Relaxed point defects in KBeCuTiSSe3 (Ama2)

Each is one defect in a periodic cell, named by the atoms that it adds and removes. Nearby atoms may have rearranged, and its site needn't be the most stable one. Unless it was free, the lattice is the bulk crystal's, which may come from another functional.

P in place of one S atom (Be8Cu8K8PS7Se24Ti8, charge -1), loosely relaxed in r2SCAN:
64
Lattice="-7.3166 -9.6367 2.7495 7.3166 -9.6367 2.7495 0 9.6367 8.2484" pbc="T T T"
Be 0.001 0.009 0.093
Se 0.115 -1.87 1.317
Ti -5.486 -7.483 2.728
Be -3.656 -9.63 2.84
Be 0.005 -9.636 2.849
Be 3.656 -9.636 2.848
Ti 1.83 -7.486 2.753
Cu -1.834 -1.807 2.781
Se -3.538 -7.753 4.05
Se -1.826 -3.95 4.011
Se -3.77 -11.511 4.064
Se 0.125 -11.516 4.071
Se 3.538 -11.516 4.069
Se -0.121 -7.763 4.081
Se 3.782 -7.764 4.081
K 1.83 -3.381 4.076
P 1.831 0.104 4.308
S -1.85 -0.127 4.362
Cu -1.822 -11.45 5.53
Cu -5.486 -7.843 5.525
Cu 1.83 -7.813 5.532
Ti -1.824 -2.133 5.497
Ti 1.831 2.103 5.471
Be -3.658 -0.006 5.596
Be 0.042 0.027 5.586
Be 3.618 0.023 5.588
Se -5.484 -5.662 6.745
Se -0.116 -17.387 6.8
Se -1.831 -13.592 6.762
K -1.928 -6.149 6.829
K 5.593 -6.148 6.83
Se 1.826 -5.678 6.758
Se -3.778 -1.881 6.83
Se 0.109 -1.885 6.841
Se 3.553 -1.889 6.84
Se -0.127 1.88 6.849
K 1.831 -13.2 6.864
S -1.806 -9.767 7.11
S 1.83 -9.511 7.103
Ti -1.829 -11.772 8.248
Ti 1.829 -7.496 8.236
Be 0.001 -9.644 8.346
Cu -1.828 -1.841 8.287
Cu 5.49 -1.84 8.288
Cu 1.829 1.847 8.29
Se -1.83 -3.974 9.527
Se 5.492 -3.972 9.529
K -5.485 -3.611 9.529
K 1.83 -3.503 9.538
Se 1.827 3.978 9.545
Se 0.125 -11.516 9.583
Se -3.53 -7.761 9.601
Se -0.116 -7.761 9.573
Se 3.775 -7.76 9.573
K -1.807 3.494 9.551
S -1.823 -0.136 9.849
S 5.484 -0.135 9.849
S -5.486 0.132 9.845
S 1.83 0.14 9.859
Cu 1.829 -7.803 11.026
Ti -1.826 -2.145 10.989
Ti 5.49 -2.143 10.99
Se 1.828 -5.659 12.247
K -1.848 -6.142 12.3

P in place of one S atom (Be8Cu8K8PS7Se24Ti8, charge +1), loosely relaxed in r2SCAN:
64
Lattice="-7.3166 -9.6367 2.7495 7.3166 -9.6367 2.7495 0 9.6367 8.2484" pbc="T T T"
Be 0.083 -0.258 0.196
Se 0.074 -2.183 1.301
Se 0.139 1.366 1.847
Be -3.597 -9.608 2.799
Ti -5.593 -7.616 2.807
Ti 1.898 -7.474 2.75
Cu -1.883 -1.882 2.771
Be 0.056 -9.605 2.862
Be 3.699 -9.633 2.871
Se -3.439 -7.563 3.792
P 1.496 0.199 4.021
Se 0.139 -11.49 4.078
Se 3.507 -11.522 4.062
Se -3.755 -11.437 4.07
Se -0.038 -7.732 4.102
Se 3.876 -7.741 4.063
Se -1.876 -3.961 4.065
K 1.783 -3.467 4.086
S -1.99 -0.117 4.33
Ti 1.763 2.158 5.431
Cu -1.809 -11.47 5.516
Cu 1.92 -7.789 5.543
Cu -5.011 -7.731 5.54
Ti -1.87 -2.107 5.501
Be -0.189 0.158 5.496
Be -3.723 0.012 5.66
Se -1.829 -13.607 6.741
Se -5.237 -5.647 6.744
Se 0.116 -1.719 6.743
K 1.858 -13.144 6.811
K 5.352 -6.123 6.818
Se 1.851 -5.662 6.787
Se 3.554 -1.789 6.762
Se -0.186 2.008 6.787
K -1.721 -6.059 6.852
Se -3.783 -1.863 6.892
S -1.748 -9.76 7.072
S 1.832 -9.486 7.125
Ti -1.792 -11.794 8.213
Be 0.033 -9.639 8.338
Ti 1.804 -7.479 8.274
Cu -1.777 -1.767 8.271
Cu 5.51 -1.764 8.269
Cu 1.764 1.843 8.267
Be -3.371 -9.585 8.415
Se 5.333 -3.947 9.398
Se -3.61 -7.757 9.547
Se -1.777 -3.907 9.492
K -5.412 -3.545 9.545
K -1.621 3.616 9.5
Se 1.859 3.968 9.507
Se 0.139 -11.521 9.573
Se -0.178 -7.767 9.556
K 1.768 -3.535 9.587
Se 3.695 -7.746 9.683
S -1.771 -0.086 9.845
S 5.575 -0.14 9.931
S -5.494 0.054 9.88
S 1.866 0.157 9.857
Ti 5.43 -2.213 10.959
Ti -1.801 -2.1 10.982
Cu 1.695 -7.855 11.08
K -2.031 -6.06 12.198
Se 1.357 -5.807 12.412
